Relaxed crystal structures

LaSnSbO6 (P6322), relaxed in r2SCAN:
{"group": "P6_322", "cell": {"a": 5.317, "c": 10.547}, "sites": [["La", "2a", 0, 0, 0], ["Sn", "2c", "1/3", "2/3", 0.25], ["Sb", "2d", "2/3", "1/3", 0.25], ["O", "12i", 0.3715, 0.0105, 0.1441]]}

BiSnSbO6 (P6322), relaxed in r2SCAN:
{"group": "P6_322", "cell": {"a": 5.313, "c": 10.217}, "sites": [["Bi", "2a", 0, 0, 0], ["Sn", "2c", "1/3", "2/3", 0.25], ["Sb", "2d", "2/3", "1/3", 0.25], ["O", "12i", 0.3673, 0.0103, 0.142]]}

LaZrSbO6 (P6322), relaxed in r2SCAN:
{"group": "P6_322", "cell": {"a": 5.388, "c": 10.449}, "sites": [["La", "2a", 0, 0, 0], ["Zr", "2c", "1/3", "2/3", 0.25], ["Sb", "2d", "2/3", "1/3", 0.25], ["O", "12i", 0.3732, 0.0157, 0.1436]]}

LaSbTeO6 (P6322), relaxed in r2SCAN:
{"group": "P6_322", "cell": {"a": 5.486, "c": 10.457}, "sites": [["La", "2a", 0, 0, 0], ["Te", "2c", "1/3", "2/3", 0.25], ["Sb", "2d", "2/3", "1/3", 0.25], ["O", "12i", 0.3732, 0.026, 0.1428]]}

LaHfSbO6 (P6322), relaxed in r2SCAN:
{"group": "P6_322", "cell": {"a": 5.365, "c": 10.465}, "sites": [["La", "2a", 0, 0, 0], ["Hf", "2c", "1/3", "2/3", 0.25], ["Sb", "2d", "2/3", "1/3", 0.25], ["O", "12i", 0.3729, 0.0134, 0.1439]]}

LaHfSbO6 (P-6c2), relaxed in r2SCAN:
{"group": "P-6c2", "cell": {"a": 5.363, "c": 10.474}, "sites": [["La", "2b", 0, 0, 0.25], ["Hf", "2c", "1/3", "2/3", 0], ["Sb", "2e", "2/3", "1/3", 0], ["O", "12l", 0.3726, 0.0131, 0.106]]}

PbLaSbO6 (P6322), relaxed in r2SCAN:
{"group": "P6_322", "cell": {"a": 5.436, "c": 10.546}, "sites": [["La", "2a", 0, 0, 0], ["Pb", "2c", "1/3", "2/3", 0.25], ["Sb", "2d", "2/3", "1/3", 0.25], ["O", "12i", 0.3731, 0.0244, 0.1422]]}
